Relaxed structures: NiAl(110) on KCl(001) (rock salt structure)

The metal film is strained to fit the substrate, and the learned potential PET-MAD placed it. DFT then relaxed the substrate's upper half and the film's two nearest planes, with the rest of the film rigid.

The substrate's slab alone (18 Cl and 18 K atoms), relaxed in r2SCAN+rVV10:
36
Lattice="4.4089 8.8178 0 -8.8178 8.8178 0 0 0 27.0538" pbc="T T F"
Cl 0 0 5.5
K -2.203 2.204 5.518
Cl -4.409 4.409 5.5
Cl 0 4.409 5.5
K -6.612 6.613 5.518
K -2.203 6.613 5.518
K 2.206 6.613 5.518
Cl -4.409 8.818 5.5
Cl 0 8.818 5.5
K -6.612 11.022 5.518
K -2.203 11.022 5.518
Cl -4.409 13.227 5.5
K 0 0 8.635
Cl -2.204 2.204 8.635
K -4.409 4.409 8.635
K 0 4.409 8.635
Cl -6.613 6.613 8.635
Cl -2.204 6.613 8.635
Cl 2.204 6.613 8.635
K -4.409 8.818 8.635
K 0 8.818 8.635
Cl -6.613 11.022 8.635
Cl -2.204 11.022 8.635
K -4.409 13.227 8.635
K -2.205 2.204 11.749
K -6.614 6.613 11.749
K -2.205 6.613 11.749
K 2.204 6.613 11.749
K -6.614 11.022 11.749
K -2.205 11.022 11.749
Cl 0 0 11.773
Cl -4.409 4.409 11.773
Cl 0 4.409 11.773
Cl -4.409 8.818 11.773
Cl 0 8.818 11.773
Cl -4.409 13.227 11.773

The strained film alone (40 Al and 40 Ni atoms), relaxed in r2SCAN+rVV10:
80
Lattice="4.4089 8.8178 0 -8.8178 8.8178 0 0 0 27.0538" pbc="T T F"
Al 0.153 1.64 14.018
Al -1.17 4.286 14.018
Al 2.358 6.049 14.018
Al -2.492 6.931 14.018
Al -7.342 7.813 14.018
Al 1.035 8.695 14.018
Al -3.815 9.576 14.018
Al -0.288 11.34 14.018
Al -5.138 12.222 14.018
Al -1.611 13.985 14.018
Ni 1.256 3.845 14.228
Ni -3.594 4.727 14.228
Ni -0.067 6.49 14.228
Ni -4.917 7.372 14.228
Ni 3.46 8.254 14.228
Ni -1.39 9.136 14.228
Ni -6.24 10.017 14.228
Ni 2.137 10.899 14.228
Ni -2.713 11.781 14.228
Ni -4.035 14.426 14.228
Ni -0.509 2.963 16.129
Al -2.934 3.404 16.092
Al 0.594 5.167 16.092
Ni -1.831 5.608 16.129
Al -4.256 6.049 16.092
Ni 1.696 7.372 16.129
Al -0.729 7.812 16.092
Ni -3.154 8.253 16.129
Al -5.579 8.694 16.092
Ni -8.004 9.135 16.129
Al 2.798 9.576 16.092
Ni 0.373 10.017 16.129
Al -2.052 10.458 16.092
Ni -4.477 10.899 16.129
Al -6.902 11.34 16.092
Ni -0.949 12.662 16.129
Al -3.374 13.103 16.092
Ni -5.799 13.544 16.129
Ni -2.272 15.308 16.129
Al -4.697 15.748 16.092
Al 0.153 1.64 18.085
Ni 1.255 3.845 18.085
Al -1.17 4.285 18.085
Ni -3.595 4.726 18.085
Al 2.357 6.049 18.085
Ni -0.068 6.49 18.085
Al -2.493 6.931 18.085
Ni -4.918 7.372 18.085
Al -7.343 7.813 18.085
Ni 3.459 8.253 18.085
Al 1.034 8.694 18.085
Ni -1.39 9.135 18.085
Al -3.815 9.576 18.085
Ni -6.24 10.017 18.085
Ni 2.137 10.899 18.085
Al -0.288 11.34 18.085
Ni -2.713 11.781 18.085
Al -5.138 12.222 18.085
Al -1.611 13.985 18.085
Ni -4.036 14.426 18.085
Ni -0.509 2.963 20.106
Al -2.934 3.404 20.106
Al 0.594 5.167 20.106
Ni -1.831 5.608 20.106
Al -4.256 6.049 20.106
Ni 1.696 7.372 20.106
Al -0.729 7.813 20.106
Ni -3.154 8.254 20.106
Al -5.579 8.694 20.106
Ni -8.004 9.135 20.106
Al 2.798 9.576 20.106
Ni 0.373 10.017 20.106
Al -2.052 10.458 20.106
Ni -4.477 10.899 20.106
Al -6.902 11.34 20.106
Ni -0.95 12.662 20.106
Al -3.374 13.103 20.106
Ni -5.799 13.544 20.106
Ni -2.272 15.308 20.106
Al -4.697 15.749 20.106
